Relaxed surfaces of ZrSnTe4 (Cmc21)

Miller indices refer to the conventional cell with roughly a = 4.1 Å, b = 17.0 Å, c = 11.5 Å. A slab's termination, or an adsorbate's site, needn't be the most stable one. Unless it was free, the lattice is the bulk crystal's, which may come from another functional.

A (010) slab (4 Sn, 16 Te and 4 Zr atoms), relaxed in r2SCAN+rVV10:
24
Lattice="4.0749 0 0 0 11.4604 0 0 0 30.8504" pbc="T T F"
Te 0 0.31 7.531
Te 0 9.368 8.826
Te 2.037 3.026 8.974
Zr 2.037 11.441 9.671
Sn 0 3.536 10.872
Te 2.037 6.51 10.913
Te 0 0.789 11.713
Sn 2.037 9.262 11.727
Zr 0 5.712 12.953
Te 0 8.738 13.614
Te 2.037 3.634 13.767
Te 2.037 6.01 15.12
Te 2.037 0.28 15.73
Te 2.037 9.365 17.083
Te 0 3.008 17.236
Zr 0 11.442 17.897
Sn 2.037 3.532 19.123
Te 0 6.519 19.137
Te 2.037 0.78 19.938
Sn 0 9.266 19.978
Zr 2.037 5.71 21.18
Te 2.037 8.756 21.876
Te 0 3.637 22.025
Te 0 6.04 23.319

A (041) slab (6 Sn, 24 Te and 6 Zr atoms), relaxed in r2SCAN+rVV10 with the first 16 atoms held:
36
Lattice="4.0749 0 0 2.0374 24.3499 0 0 0 27.9859" pbc="T T F"
Te 4.075 8.99 11.875
Sn 4.075 15.804 12.322
Te 4.075 21.984 12.281
Te 4.075 12.931 12.482
Te 2.037 0.328 12.749
Te 2.037 4.137 13.442
Zr 4.075 6.367 13.51
Sn 2.037 10.128 13.469
Te 2.037 15.938 14.276
Zr 2.037 12.874 14.68
Te 2.037 7.808 15.171
Te 4.075 19.483 15.237
Te 2.037 22.552 15.743
Te 4.075 11.196 16.15
Sn 4.075 5.016 16.19
Te 4.075 2.143 16.35
Te 2.037 16.746 7.527
Te 4.075 19.78 7.979
Sn 2.037 2.254 8.345
Te 4.075 23.709 8.637
Te 2.037 14.914 9.551
Sn 2.037 20.922 9.584
Zr 4.075 17.154 9.651
Te 4.075 2.376 10.367
Zr 2.037 23.691 10.796
Te 2.037 18.595 11.3
Te 2.037 5.932 11.392
Te 4.075 13.893 16.608
Zr 2.037 20.045 17.326
Te 4.075 17.834 17.423
Sn 4.075 23.662 17.377
Te 2.037 5.173 18.155
Zr 2.037 2.088 18.546
Te 4.075 21.302 19.078
Te 4.075 0.433 20.062
Te 4.075 3.134 20.439

A (021) slab (4 Sn, 16 Te and 4 Zr atoms), relaxed in r2SCAN+rVV10 with the first 11 atoms held:
24
Lattice="4.0749 0 0 2.0374 14.1031 0 0 0 26.6243" pbc="T T F"
Zr 4.075 12.792 10.571
Zr 2.037 6.214 11.231
Te 4.075 4.051 11.777
Te 4.075 0.197 12.156
Te 4.075 8.055 12.433
Te 2.037 11.582 12.445
Sn 2.037 5.65 14.179
Te 2.037 2.931 15.121
Te 4.075 13.078 15.618
Te 4.075 6.315 16.021
Te 2.037 9.987 15.974
Sn 4.075 0.823 7.403
Te 2.037 12.221 8.481
Te 2.037 8.265 8.902
Te 2.037 1.491 9.313
Te 4.075 5.212 9.313
Sn 4.075 9.806 10.133
Sn 4.075 0.495 16.883
Zr 4.075 3.486 17.252
Zr 4.075 11.104 17.828
Te 2.037 9 18.529
Te 2.037 5.012 18.814
Te 2.037 2.3 19.152
Te 2.037 12.789 19.167
